Relaxed point defects in InAs (P63mc)

Each is one defect in a periodic cell, named by the atoms that it adds and removes. Nearby atoms may have rearranged, and its site needn't be the most stable one. Unless it was free, the lattice is the bulk crystal's, which may come from another functional.

One interstitial H atom (As24HIn24, charge +1), relaxed in r2SCAN+rVV10:
49
Lattice="8.5817 0 -7.0538 -4.2909 7.432 -7.0538 4.2909 7.432 7.0538" pbc="T T T"
In 6.443 8.719 -10.567
In 4.293 4.992 -10.549
In 2.166 8.681 -10.537
As 4.218 4.981 -7.921
As 2.086 8.662 -7.915
As 6.365 8.677 -7.934
In 8.402 2.53 -6.966
In 2.062 6.187 -7.024
In 6.36 6.211 -7.034
In 4.228 9.906 -7.033
In 8.494 9.897 -7.026
As 8.564 2.528 -4.353
As 4.382 2.572 -4.444
As -2.15 6.223 -4.363
As 2.122 6.257 -4.398
As 6.43 6.255 -4.397
As -0.009 9.962 -4.412
As 4.289 9.95 -4.394
As 8.575 9.953 -4.389
As 6.446 13.664 -4.402
In 0.012 5.02 -3.482
In 4.275 5.047 -3.532
In 8.567 5.01 -3.503
In 2.139 8.736 -3.515
In 6.438 8.723 -3.492
In 10.714 8.688 -3.526
In 4.32 12.427 -3.525
H 1.891 1.172 -2.051
As 8.526 4.949 -0.873
As -0.076 4.968 -0.857
As 4.204 4.972 -0.903
As 2.053 8.67 -0.882
As 10.661 8.653 -0.894
As -0.089 12.374 -0.869
As 4.227 12.397 -0.893
As 6.366 8.674 -0.845
As 2.036 1.223 -0.524
In 4.285 2.526 0.006
In 2.068 6.198 0.016
In 6.367 6.159 -0.03
In 10.651 6.19 0.024
In 4.184 9.919 -0.033
In 8.54 9.93 -0.045
In 2.063 13.505 0.072
As 2.127 6.226 2.646
As 6.423 6.16 2.625
As 4.227 9.993 2.62
In 6.467 8.728 2.903
In 4.251 4.995 3.555

One interstitial H atom (As24HIn24, charge -1), loosely relaxed in r2SCAN+rVV10:
49
Lattice="8.5817 0 -7.0538 -4.2909 7.432 -7.0538 4.2909 7.432 7.0538" pbc="T T T"
H 4.521 7.544 -13.305
In 4.361 5.027 -10.558
In 2.25 8.692 -10.559
As 4.243 4.994 -7.915
As 2.18 8.633 -7.915
As 6.456 8.645 -7.899
In 4.299 2.507 -7.083
In 6.468 6.143 -7.067
In 2.02 6.135 -7.034
In 4.303 9.889 -7.025
In 6.413 13.606 -7.048
In 8.606 2.043 -6.906
In -2.512 6.423 -6.903
As 4.408 2.517 -4.444
As 2.193 6.211 -4.386
As 6.501 6.254 -4.415
As 0.055 9.932 -4.425
As 4.341 9.967 -4.381
As 8.649 9.972 -4.408
As 6.473 13.647 -4.399
As 8.664 2.557 -4.33
As -2.023 6.206 -4.32
In 2.243 1.287 -3.608
In 4.372 4.993 -3.535
In 8.643 5.038 -3.49
In -2.083 8.695 -3.483
In 2.203 8.7 -3.515
In 6.505 8.728 -3.522
In 0.099 4.951 -3.396
In 4.344 12.437 -3.426
As 2.274 1.313 -0.991
As 8.545 4.94 -0.861
As 4.287 4.989 -0.892
As 2.146 8.623 -0.874
As 10.666 8.629 -0.945
As 6.422 8.713 -0.879
As -0.07 12.33 -0.93
As -0.036 4.727 -0.779
As 4.069 12.475 -0.803
In 4.368 2.514 -0.014
In 2.055 6.116 -0.024
In 6.418 6.225 0
In 0.018 9.884 0.009
In 4.26 9.972 -0.031
As 2.202 6.23 2.619
As 6.501 6.218 2.632
As 4.371 9.958 2.612
In 4.349 4.984 3.501
In 2.233 8.714 3.482

One interstitial H atom (As24HIn24, atomic moments summing to 0.5 μB), loosely relaxed in r2SCAN+rVV10:
49
Lattice="8.5817 0 -7.0538 -4.2909 7.432 -7.0538 4.2909 7.432 7.0538" pbc="T T T"
In 4.298 4.99 -10.573
In 1.963 8.592 -10.478
As 4.242 4.927 -7.937
As 2.038 8.602 -7.86
As 6.381 8.639 -7.924
In 4.207 9.859 -7.084
In 2.09 6.126 -7.014
In 6.384 6.153 -7.042
In -0.091 9.87 -6.994
In 8.535 9.873 -7.043
In 6.378 13.58 -7.043
As 9.154 2.816 -4.637
As 4.244 2.489 -4.437
As -2.141 6.218 -4.426
As 2.189 6.199 -4.389
As 6.442 6.194 -4.402
As 0.111 9.938 -4.375
As 4.327 9.909 -4.443
As 8.59 9.94 -4.402
As 6.417 13.605 -4.412
H 7.793 2.075 -4
In 4.313 4.935 -3.491
In 0.025 5.011 -3.543
In 8.668 5.124 -3.514
In -1.985 8.662 -3.487
In 2.227 8.674 -3.521
In 6.458 8.681 -3.534
In 4.297 12.363 -3.521
As 2.119 1.189 -0.936
As 4.242 4.905 -0.858
As 8.529 4.919 -0.897
As -0.042 4.969 -0.916
As 2.096 8.636 -0.886
As 6.375 8.634 -0.893
As 4.241 12.345 -0.883
As -0.052 12.355 -0.876
As 10.684 8.647 -0.847
In -0.009 2.471 -0.114
In 2.103 6.162 0.02
In 6.386 6.154 0.002
In 4.225 9.871 0.008
In 8.512 9.875 -0.013
In 2.092 13.591 -0.01
As 6.464 6.204 2.635
As 4.29 9.968 2.641
As 2.23 6.32 2.651
In 4.319 4.987 3.54
In 6.415 8.685 3.491
In 2.171 8.763 3.564

One interstitial O atom (As24In24O, charge -2), loosely relaxed in r2SCAN+rVV10:
49
Lattice="8.5817 0 -7.0538 -4.2909 7.432 -7.0538 4.2909 7.432 7.0538" pbc="T T T"
In 4.334 5.396 -10.503
In 2.537 8.477 -10.507
In 6.1 8.48 -10.479
O 4.321 7.455 -9.765
As 4.271 4.854 -7.909
As 2.044 8.679 -7.906
As 6.504 8.717 -7.88
In 2.183 6.198 -7.066
In 6.346 6.22 -7.079
In 4.257 9.809 -7.082
In -0.083 9.88 -6.961
In 8.608 9.939 -6.944
As 8.615 2.636 -4.575
As -1.986 6.153 -4.579
As 6.343 13.562 -4.569
As 2.241 6.211 -4.415
As 6.444 6.258 -4.424
As 4.273 9.876 -4.427
As 4.499 2.389 -4.344
As -0.178 9.817 -4.337
As 8.619 10.144 -4.327
In 2.257 1.259 -3.59
In 0.101 4.959 -3.598
In 8.603 5.038 -3.597
In 2.082 8.712 -3.55
In 6.518 8.748 -3.556
In -0.003 12.327 -3.595
In 4.272 12.352 -3.596
In 4.357 4.895 -3.548
As 2.109 1.239 -0.957
As 8.535 4.881 -0.957
As -0.062 4.987 -0.959
As 0.001 12.362 -0.952
As 4.329 12.377 -0.954
As 4.237 4.911 -0.894
As 6.435 8.637 -0.902
As 10.686 8.637 -0.95
As 2.126 8.685 -0.893
In -0.052 2.487 -0.121
In 10.687 6.137 -0.119
In 2.152 13.607 -0.126
In 6.401 6.141 -0.043
In 2.096 6.188 -0.036
In 4.292 9.902 -0.037
In 8.57 9.843 0.089
As 6.418 6.183 2.602
As 2.181 6.269 2.609
As 4.366 9.906 2.608
In 2.142 8.763 3.47

One interstitial O atom (As24In24O), loosely relaxed in r2SCAN+rVV10:
49
Lattice="8.5817 0 -7.0538 -4.2909 7.432 -7.0538 4.2909 7.432 7.0538" pbc="T T T"
In 4.395 4.967 -10.57
In 1.784 8.51 -10.426
As 4.293 4.915 -7.936
As 6.408 8.627 -7.939
As 2.017 8.536 -7.834
In 4.196 9.877 -7.253
In 8.557 9.882 -7.076
In 6.43 13.588 -7.074
In 8.532 2.451 -7.042
In 2.128 6.071 -6.977
In 6.436 6.15 -7.049
In -0.08 9.861 -7.021
As 4.335 9.948 -4.562
As 4.176 2.465 -4.463
As 8.938 2.748 -4.437
As -2.042 6.179 -4.432
As 2.292 6.191 -4.364
As 6.542 6.192 -4.422
As 0.058 9.937 -4.403
As 8.589 9.935 -4.43
As 6.547 13.629 -4.443
In 8.84 5.214 -3.58
In 2.236 8.712 -3.598
In 6.427 8.687 -3.592
In 4.403 12.372 -3.56
In 4.451 4.894 -3.51
In 0.129 5.006 -3.518
In -2.024 8.626 -3.498
In 0.113 12.417 -3.541
O 7.476 2.631 -3.442
As 8.597 4.96 -0.965
As 2.111 8.654 -0.953
As 2.084 1.206 -0.9
As 0.007 4.933 -0.89
As 4.306 4.894 -0.884
As 6.371 8.634 -0.944
As 10.692 8.65 -0.876
As 4.283 12.339 -0.916
As -0.001 12.365 -0.905
In 2.162 6.184 -0.057
In 6.443 6.16 -0.033
In 4.236 9.866 -0.019
In 8.512 9.852 -0.043
In 2.145 13.59 -0.019
As 6.549 6.198 2.609
As 2.388 6.389 2.569
As 4.304 9.986 2.614
In 6.364 8.664 3.516
In 2.186 8.801 3.543

One interstitial F atom (As48FIn48, charge -1), relaxed in r2SCAN+rVV10:
97
Lattice="0 0 14.1076 12.8726 7.432 0 0 14.864 0" pbc="T T T"
In 2.11 6.151 0.006
In 6.476 6.175 0.004
In 4.27 9.947 0.003
In 8.536 9.925 0.014
In 6.383 13.61 0.006
In 10.749 13.585 0.004
In 12.868 17.29 0.015
In 4.322 17.353 0.013
In 8.592 17.382 0.004
In 12.866 9.685 0.067
In 1.944 13.73 0.07
In 10.922 21.167 0.072
F 12.861 22.286 0.892
As 0.013 2.534 2.688
As 4.29 2.478 2.659
As 2.154 6.212 2.653
As 6.438 6.195 2.654
As 10.69 6.172 2.692
As 0.012 9.936 2.659
As 4.316 9.911 2.652
As 8.61 9.91 2.659
As 2.201 13.609 2.691
As 6.457 13.626 2.654
As 10.74 13.646 2.652
As 8.583 17.342 2.653
In 2.125 1.23 3.535
In 4.286 4.962 3.538
In 2.157 8.69 3.535
In 6.456 8.67 3.539
In 10.766 8.657 3.532
In 0.006 12.431 3.534
In 8.601 12.392 3.538
In 6.438 16.1 3.539
In 10.733 16.122 3.539
In 8.555 4.941 3.566
In 0.006 4.992 3.561
In 4.326 12.376 3.56
As 4.277 4.951 6.183
As 2.136 8.655 6.18
As 6.417 8.656 6.183
As 10.709 8.665 6.178
As 4.287 12.37 6.198
As 8.566 12.384 6.183
As 12.859 12.387 6.199
As 2.137 16.094 6.181
As 6.429 16.089 6.184
As 10.707 16.088 6.183
As 8.557 19.802 6.202
As 12.859 19.804 6.18
In 2.134 6.182 7.088
In 6.422 6.184 7.091
In 4.277 9.896 7.085
In 8.562 9.904 7.059
In 12.86 9.899 7.062
In 2.135 13.612 7.062
In 6.423 13.616 7.089
In 10.713 13.614 7.086
In 4.287 17.336 7.058
In 8.571 17.329 7.091
In 12.86 17.322 7.057
In 10.713 21.048 7.061
As 0.013 2.495 9.696
As 4.324 2.497 9.691
As 2.153 6.196 9.726
As 6.457 6.199 9.729
As 10.729 6.195 9.695
As 0.014 9.897 9.69
As 4.302 9.924 9.724
As 8.577 9.929 9.692
As 2.167 13.629 9.696
As 6.441 13.633 9.726
As 10.745 13.63 9.725
As 8.598 17.357 9.729
In 2.167 1.253 10.55
In 0.008 12.382 10.549
In 0.008 4.956 10.648
In 4.303 4.964 10.61
In 2.155 8.675 10.608
In 6.444 8.681 10.61
In 10.725 8.684 10.552
In 8.588 12.398 10.608
In 6.449 16.112 10.611
In 10.739 16.108 10.611
In 8.596 4.965 10.654
In 4.294 12.397 10.651
As 4.299 4.966 13.248
As 2.146 8.638 13.247
As 6.402 8.668 13.248
As 10.642 8.712 13.17
As 8.553 12.4 13.246
As 2.211 16.139 13.168
As 6.457 16.101 13.249
As 10.711 16.073 13.25
As 12.866 19.722 13.167
As 8.673 5.007 13.283
As 12.863 12.276 13.276
As 4.184 12.436 13.279

One interstitial Na atom (As48In48Na, charge +1), relaxed in r2SCAN+rVV10:
97
Lattice="0 0 14.1076 12.8726 7.432 0 0 14.864 0" pbc="T T T"
In 2.168 6.225 0.008
In 6.394 6.19 0.009
In 4.306 9.868 0.01
In 8.595 9.893 0
In 6.476 13.626 0.008
In 10.698 13.656 0.01
In 4.27 17.327 0
In 8.559 17.305 0.009
In 12.867 17.356 0.001
Na 0.004 0.008 1.245
As 0.009 2.519 2.635
As 4.314 2.493 2.635
As 2.16 6.203 2.64
As 6.443 6.206 2.641
As 10.705 6.182 2.642
As 0.01 9.902 2.636
As 4.299 9.914 2.642
As 8.579 9.925 2.635
As 2.183 13.615 2.636
As 6.45 13.637 2.64
As 10.733 13.634 2.642
As 8.593 17.344 2.641
In 2.185 1.265 3.549
In 4.297 4.963 3.531
In 2.151 8.677 3.533
In 6.44 8.679 3.533
In 8.586 12.395 3.532
In 6.442 16.11 3.532
In 10.732 16.108 3.532
In 8.548 4.939 3.554
In 0.006 5 3.55
In 10.698 8.698 3.551
In 0.004 12.354 3.552
In 4.33 12.375 3.55
As 2.135 1.233 6.176
As 4.28 4.944 6.163
As 8.571 4.949 6.183
As 2.134 8.672 6.164
As 6.435 8.665 6.165
As 10.721 8.666 6.178
As 4.285 12.381 6.18
As 8.577 12.375 6.164
As 12.865 12.385 6.18
As 6.422 16.097 6.164
As 10.721 16.104 6.164
As 12.865 19.815 6.179
In 2.148 6.197 7.045
In 6.421 6.19 7.049
In 4.289 9.896 7.047
In 6.441 13.622 7.046
In 10.715 13.629 7.046
In 8.572 17.327 7.049
In 4.284 2.472 7.063
In 10.721 6.189 7.062
In 8.577 9.904 7.065
In 12.867 9.907 7.063
In 2.141 13.62 7.063
In 12.866 17.337 7.065
As 0.011 2.48 9.707
As 4.297 2.482 9.704
As 2.169 6.211 9.682
As 6.437 6.206 9.686
As 10.745 6.206 9.706
As 0.011 9.924 9.707
As 4.305 9.906 9.683
As 8.599 9.914 9.707
As 2.152 13.636 9.707
As 6.462 13.639 9.683
As 10.73 13.642 9.682
As 8.592 17.338 9.685
In 0.009 4.977 10.52
In 8.579 4.957 10.524
In 4.31 12.389 10.521
In 2.152 1.246 10.601
In 4.295 4.961 10.577
In 2.154 8.682 10.577
In 6.445 8.676 10.579
In 10.733 8.678 10.605
In 0.006 12.394 10.602
In 8.593 12.394 10.577
In 6.441 16.108 10.576
In 10.733 16.112 10.578
As 4.266 4.938 13.217
As 8.472 4.892 13.167
As 2.14 8.69 13.217
As 6.448 8.653 13.219
As 4.398 12.319 13.164
As 8.596 12.37 13.217
As 12.866 12.513 13.163
As 6.411 16.088 13.217
As 10.718 16.121 13.219
As 2.107 1.216 13.254
As 10.756 8.646 13.257
As 12.868 19.852 13.256
In 12.87 10.098 14.041
In 2.306 13.525 14.044
In 10.563 20.957 14.055

One interstitial Mg atom (As24In24Mg), relaxed in r2SCAN+rVV10:
49
Lattice="8.5817 0 -7.0538 -4.2909 7.432 -7.0538 4.2909 7.432 7.0538" pbc="T T T"
Mg 4.332 7.471 -9.735
As 4.26 5.068 -8.133
As 2.236 8.587 -8.124
As 6.33 8.582 -8.115
In 8.498 9.795 -7.178
In 2.078 6.148 -7.051
In 8.576 2.424 -6.988
In -2.181 6.177 -6.964
In 6.42 6.157 -7.018
In 4.28 9.887 -7.023
In 6.407 13.609 -6.991
As 3.945 2.716 -4.594
As 8.598 9.48 -4.565
As 0.456 10.159 -4.625
As 6.451 6.097 -4.387
As 2.068 6.281 -4.42
As 4.442 9.99 -4.403
As 6.594 13.734 -4.353
As 8.624 2.342 -4.333
As -2.261 6.286 -4.311
In 6.088 1.486 -3.78
In -1.697 8.915 -3.778
In 8.585 11.964 -3.793
In 2.06 1.296 -3.494
In 8.622 4.858 -3.492
In -0.071 5.026 -3.488
In 4.211 5.069 -3.541
In 6.416 8.557 -3.5
In 2.325 8.726 -3.536
In 0.133 12.475 -3.475
In 4.414 12.482 -3.501
As 2.17 1.227 -0.854
As 4.267 4.985 -0.922
As 2.131 8.627 -0.918
As 6.384 8.662 -0.886
As 4.223 12.352 -0.862
As -0.024 4.905 -0.845
As 8.565 4.937 -0.848
As 10.686 8.663 -0.848
As -0.025 12.35 -0.836
In 4.404 2.474 -0.167
In 8.506 10.009 -0.156
In 2.105 6.162 0.029
In 6.417 6.183 0.017
In 4.236 9.877 0.036
As 2.199 6.098 2.671
As 6.537 6.287 2.655
As 4.205 9.959 2.677
In 2.195 8.556 3.575

One interstitial Mg atom (As48In48Mg, charge +2), relaxed in r2SCAN+rVV10:
97
Lattice="0 0 14.1076 12.8726 7.432 0 0 14.864 0" pbc="T T T"
In 6.401 6.205 -0.001
In 6.491 13.639 -0.001
In 8.573 17.306 -0.001
Mg 0.019 0.021 1.352
As 0.001 2.44 2.619
As 4.319 2.497 2.629
As 2.161 6.187 2.631
As 6.44 6.214 2.632
As 10.766 6.219 2.619
As 4.271 9.91 2.63
As 8.551 9.926 2.627
As 6.434 13.647 2.632
As 10.714 13.614 2.631
As 2.107 13.65 2.617
As 8.597 17.34 2.632
As 12.868 17.311 2.627
In 8.543 4.938 3.526
In 4.301 4.96 3.539
In 2.133 8.659 3.535
In 6.416 8.684 3.537
In 4.32 12.371 3.525
In 8.561 12.389 3.535
In 12.869 12.431 3.526
In 6.442 16.116 3.539
In 10.724 16.087 3.537
In 2.216 1.285 3.595
In 10.65 8.714 3.59
In 12.866 19.737 3.59
As 2.154 1.244 6.205
As 0.006 4.95 6.155
As 4.297 4.951 6.167
As 8.592 4.962 6.155
As 2.143 8.675 6.163
As 6.442 8.678 6.165
As 10.727 8.676 6.202
As 0.004 12.383 6.202
As 4.288 12.396 6.154
As 8.584 12.382 6.163
As 6.437 16.11 6.167
As 10.735 16.105 6.165
In 2.16 6.2 7.035
In 6.441 6.201 7.036
In 4.295 9.909 7.034
In 6.449 13.632 7.035
In 10.729 13.628 7.034
In 8.591 17.341 7.037
In 0.006 2.487 7.063
In 4.309 2.487 7.078
In 10.73 6.193 7.061
In 0.006 9.899 7.074
In 8.578 9.917 7.075
In 2.157 13.625 7.064
As 4.281 2.473 9.715
As 2.153 6.202 9.672
As 6.426 6.198 9.673
As 10.729 6.196 9.702
As 4.289 9.902 9.671
As 8.586 9.904 9.713
As 12.869 9.909 9.704
As 2.141 13.627 9.705
As 6.446 13.63 9.672
As 10.718 13.631 9.671
As 8.578 17.334 9.673
As 12.868 17.349 9.711
In 8.563 4.948 10.518
In 4.299 12.38 10.517
In 12.867 12.403 10.516
In 2.129 1.234 10.589
In 4.282 4.957 10.565
In 2.14 8.672 10.565
In 6.425 8.667 10.564
In 10.726 8.666 10.59
In 8.577 12.387 10.565
In 6.431 16.099 10.564
In 10.714 16.1 10.565
In 12.865 19.823 10.588
As 4.279 4.942 13.205
As 8.474 4.895 13.163
As 0.007 5.094 13.16
As 2.146 8.697 13.205
As 6.456 8.664 13.204
As 4.411 12.327 13.161
As 8.604 12.374 13.204
As 6.42 16.098 13.205
As 10.729 16.125 13.204
As 2.103 1.216 13.262
As 10.773 8.649 13.26
As 0.003 12.433 13.257
In 0.006 2.678 14.018
In 2.316 13.529 14.019
In 10.573 20.965 14.025
In 2.187 6.233 14.106
In 0.003 9.925 14.103
In 4.311 9.874 14.105
In 8.601 9.902 14.102
In 10.705 13.66 14.106
In 4.283 17.335 14.104

One interstitial Co atom (As24CoIn24, charge +3, atomic moments summing to 2 μB), loosely relaxed in r2SCAN+rVV10:
49
Lattice="8.5817 0 -7.0538 -4.2909 7.432 -7.0538 4.2909 7.432 7.0538" pbc="T T T"
In 2.223 8.641 -10.661
In 4.329 5.019 -10.59
In 6.409 8.619 -10.041
As 4.289 4.929 -7.961
As 2.18 8.607 -8.005
As 6.41 8.634 -7.541
In 8.491 2.49 -7.184
In 2.167 6.158 -7.037
In 4.184 9.934 -6.956
In 6.424 13.551 -7.045
In 6.407 6.058 -6.938
Co -2.064 8.699 -5.556
As 8.768 2.404 -4.488
As -2.118 6.353 -4.496
As -0.143 9.806 -4.467
As 4.358 2.485 -4.425
As 2.201 6.179 -4.415
As 8.613 9.957 -4.351
As 6.441 13.593 -4.425
As 6.481 6.152 -4.336
As 4.254 9.898 -4.35
In 0.011 4.993 -3.605
In 4.321 4.936 -3.479
In 8.65 4.899 -3.536
In 2.089 8.637 -3.54
In 6.448 8.667 -3.516
In 10.735 8.67 -3.498
In 4.304 12.372 -3.488
As -0.055 12.311 -0.955
As 2.11 1.194 -0.934
As 8.576 4.903 -0.907
As -0.042 4.965 -0.946
As 4.263 4.952 -0.853
As 2.107 8.633 -0.908
As 6.418 8.631 -0.886
As 10.673 8.594 -0.872
As 4.322 12.331 -0.863
In 4.359 2.458 -0.139
In 2.119 13.501 -0.142
In 2.094 6.17 0.002
In 6.453 6.161 -0.011
In 4.268 9.838 -0.008
In 8.55 9.887 -0.014
In 0.073 9.915 0.097
As 6.447 6.135 2.632
As 2.144 6.22 2.624
As 4.276 9.921 2.636
In 4.251 4.912 3.446
In 6.461 8.655 3.372

One interstitial Co atom (As24CoIn24, charge +1, atomic moments summing to 1.9 μB), loosely relaxed in r2SCAN+rVV10:
49
Lattice="8.5817 0 -7.0538 -4.2909 7.432 -7.0538 4.2909 7.432 7.0538" pbc="T T T"
Co 4.375 7.465 -11.515
In 4.351 4.892 -10.501
In 2.122 8.711 -10.5
As 4.266 4.925 -7.897
As 2.131 8.648 -7.895
As 6.439 8.643 -7.893
In 2.116 6.166 -7.027
In 6.415 6.154 -7.031
In 4.284 9.873 -7.028
As 8.641 2.455 -4.466
As -2.107 6.239 -4.472
As 6.516 13.647 -4.475
As 4.34 2.513 -4.442
As 2.167 6.214 -4.399
As 6.479 6.199 -4.403
As 0.082 9.935 -4.445
As 4.366 9.931 -4.401
As 8.644 9.912 -4.438
In 2.199 1.27 -3.589
In 0.051 4.941 -3.507
In 4.325 4.979 -3.528
In 8.633 4.971 -3.509
In 2.215 8.697 -3.527
In 6.513 8.68 -3.53
In 4.345 12.409 -3.512
In -1.993 8.744 -3.438
As 2.136 1.217 -0.955
As 10.705 8.628 -0.953
As -0.011 12.353 -0.952
As -0.039 4.918 -0.883
As 4.273 4.922 -0.897
As 8.565 4.903 -0.887
As 2.129 8.639 -0.898
As 6.434 8.644 -0.899
As 4.287 12.369 -0.887
In -0.026 2.407 -0.082
In 10.721 6.156 -0.08
In 2.109 13.608 -0.086
In 4.246 2.447 -0.019
In 2.119 6.153 -0.036
In 6.416 6.162 -0.035
In 0.007 9.903 -0.011
In 4.277 9.873 -0.041
In 8.583 9.854 -0.017
As 2.189 6.17 2.599
As 6.515 6.222 2.598
As 4.329 9.921 2.593
In 4.37 4.983 3.468
In 2.206 8.652 3.466

One interstitial Co atom (As24CoIn24, charge -1), loosely relaxed in r2SCAN+rVV10:
49
Lattice="8.5817 0 -7.0538 -4.2909 7.432 -7.0538 4.2909 7.432 7.0538" pbc="T T T"
In 4.358 5.072 -10.603
In 2.272 8.663 -10.502
As 4.205 4.921 -7.96
As 6.328 8.6 -7.865
As 1.939 8.7 -7.863
In 8.488 2.412 -7.182
In 2.09 6.21 -7.051
In 6.364 6.09 -7.016
In 8.488 9.825 -7.017
In 4.151 9.864 -7.031
In -0.362 9.705 -6.793
Co -2.588 8.468 -5.831
As 8.724 2.345 -4.497
As 4.482 2.552 -4.463
As -2.179 6.47 -4.463
As 2.181 6.207 -4.395
As 6.482 6.204 -4.379
As 4.4 9.935 -4.397
As 8.672 9.99 -4.394
As 6.432 13.642 -4.395
As 0.287 10.077 -4.262
In 2.282 1.405 -3.694
In 8.628 4.84 -3.588
In -0.074 5.085 -3.602
In 4.325 4.981 -3.464
In 2.324 8.656 -3.453
In 6.552 8.702 -3.519
In 4.301 12.412 -3.49
In -1.862 8.931 -3.365
As 1.971 1.03 -1.102
As -0.075 4.917 -0.933
As 8.519 4.89 -0.919
As 6.35 8.581 -0.881
As 10.613 8.615 -0.923
As -0.124 12.294 -0.867
As 4.237 12.34 -0.854
As 4.206 4.754 -0.831
As 2.081 8.604 -0.835
In 2.109 6.098 -0.019
In 6.341 6.072 -0.015
In 10.636 6.156 0.023
In 4.222 9.858 0.016
In 8.485 9.868 -0.036
In 2.027 13.492 -0.024
As 2.166 6.181 2.629
As 6.513 6.306 2.622
As 4.31 9.984 2.643
In 2.2 8.658 3.502
In 4.381 5.13 3.575

One interstitial Co atom (As24CoIn24, atomic moments summing to 1.1 μB), loosely relaxed in r2SCAN+rVV10:
49
Lattice="8.5817 0 -7.0538 -4.2909 7.432 -7.0538 4.2909 7.432 7.0538" pbc="T T T"
In 4.333 5.052 -10.588
In 2.24 8.657 -10.535
As 4.208 4.926 -7.951
As 6.323 8.616 -7.862
As 1.969 8.685 -7.897
In 8.379 2.437 -7.132
In 6.36 6.108 -7.022
In 2.09 6.206 -7.045
In 8.491 9.831 -7.017
In 4.147 9.878 -7.031
In 6.345 13.579 -7.032
In -0.284 9.742 -6.856
Co -2.528 8.464 -5.823
As 8.696 2.38 -4.49
As 4.452 2.549 -4.462
As -2.157 6.377 -4.456
As 2.198 6.22 -4.397
As 6.494 6.2 -4.385
As 4.408 9.923 -4.403
As 8.666 9.982 -4.397
As 6.432 13.636 -4.403
As 0.274 10.055 -4.291
In 2.28 1.356 -3.691
In 8.649 4.88 -3.568
In -0.016 5.067 -3.57
In 4.337 4.983 -3.475
In 6.556 8.693 -3.515
In 4.314 12.391 -3.492
In 2.326 8.666 -3.449
In -1.847 8.873 -3.361
As 1.93 1.102 -1.052
As -0.074 4.929 -0.915
As 8.514 4.9 -0.913
As 6.336 8.598 -0.882
As 10.572 8.599 -0.932
As -0.131 12.294 -0.882
As 4.238 12.349 -0.858
As 4.215 4.788 -0.843
As 2.081 8.616 -0.834
In 2.111 6.113 -0.019
In 6.345 6.096 -0.018
In 4.217 9.868 0.027
In 8.465 9.873 -0.034
In 2.018 13.467 -0.025
As 2.178 6.193 2.622
As 6.515 6.271 2.623
As 4.326 9.978 2.659
In 2.201 8.67 3.497
In 4.373 5.106 3.56

One interstitial Co atom (As24CoIn24, charge +2, atomic moments summing to 2.6 μB), loosely relaxed in r2SCAN+rVV10:
49
Lattice="8.5817 0 -7.0538 -4.2909 7.432 -7.0538 4.2909 7.432 7.0538" pbc="T T T"
In 2.239 8.65 -10.66
In 4.345 5.029 -10.597
In 6.45 8.653 -10.056
As 4.272 4.926 -7.961
As 2.164 8.608 -7.997
As 6.398 8.625 -7.552
In 8.483 2.47 -7.175
In 6.39 6.048 -6.952
In 2.145 6.154 -7.04
In 4.174 9.927 -6.962
In 8.634 9.896 -6.957
In 6.403 13.547 -7.043
Co -2.065 8.687 -5.567
As 8.763 2.409 -4.471
As -2.11 6.349 -4.483
As -0.116 9.818 -4.453
As 4.371 2.493 -4.426
As 2.204 6.186 -4.412
As 6.447 13.598 -4.418
As 6.488 6.161 -4.342
As 4.275 9.903 -4.349
As 8.63 9.959 -4.345
In 0.026 4.997 -3.603
In 8.658 4.911 -3.539
In 4.336 4.95 -3.487
In 2.117 8.652 -3.544
In 6.473 8.675 -3.519
In 4.318 12.379 -3.493
As 2.095 1.179 -0.947
As 4.252 4.945 -0.854
As 8.561 4.902 -0.903
As -0.049 4.951 -0.939
As 2.098 8.626 -0.904
As 6.407 8.627 -0.882
As 10.664 8.593 -0.869
As -0.07 12.301 -0.944
As 4.306 12.33 -0.86
In 4.328 2.447 -0.143
In 2.097 13.491 -0.137
In 2.08 6.158 0
In 6.43 6.153 -0.01
In 4.25 9.834 -0.013
In 8.534 9.881 -0.021
As 6.454 6.144 2.638
As 2.155 6.218 2.627
As 4.29 9.922 2.637
In 6.485 8.669 3.36
In 4.272 4.92 3.452
In 2.174 8.673 3.553
